Relaxed crystal structures

SrAg2MnV2O8 (C2/c), relaxed in r2SCAN+U:
{"group": "C2/c", "cell": {"a": 9.935, "b": 5.591, "c": 13.691, "beta": 91.1}, "sites": [["Ag", "8f", 0.1594, 0.4539, 0.0942], ["Sr", "4e", 0, 0.919, 0.25], ["Mn", "4a", 0, 0, 0], ["V", "8f", 0.174, 0.4609, 0.3685], ["O", "8f", 0.0922, 0.1912, 0.3834], ["O", "8f", 0.1025, 0.3215, 0.9411], ["O", "8f", 0.1571, 0.0641, 0.6021], ["O", "8f", 0.1569, 0.4442, 0.7514]]}

SrMnO4 (P21/c), relaxed in r2SCAN+U:
{"group": "P2_1/n", "cell": {"a": 7.084, "b": 7.373, "c": 6.722, "beta": 103.35}, "sites": [["Sr", "4e", 0.2727, 0.1577, 0.1008], ["Mn", "4e", 0.3024, 0.1652, 0.6125], ["O", "4e", 0.2379, 0.0041, 0.4421], ["O", "4e", 0.3805, 0.336, 0.4947], ["O", "4e", 0.4774, 0.1036, 0.8041], ["O", "4e", 0.1214, 0.2188, 0.7129]]}

MnV3O6 (P1), relaxed in r2SCAN+U:
{"group": "P1", "cell": {"a": 5.455, "b": 5.464, "c": 5.501, "alpha": 54.55, "beta": 55.51, "gamma": 56.08}, "sites": [["Mn", "1a", 0.358, 0.358, 0.358], ["V", "1a", 0.1586, 0.144, 0.1396], ["V", "1a", 0.6448, 0.6421, 0.6427], ["V", "1a", 0.8454, 0.8454, 0.8417], ["O", "1a", 0.5744, 0.8956, 0.2384], ["O", "1a", 0.2452, 0.5466, 0.9276], ["O", "1a", 0.9238, 0.2185, 0.5625], ["O", "1a", 0.4397, 0.0205, 0.779], ["O", "1a", 0.7746, 0.4433, 0.0135], ["O", "1a", 0.0251, 0.7697, 0.4369]]}
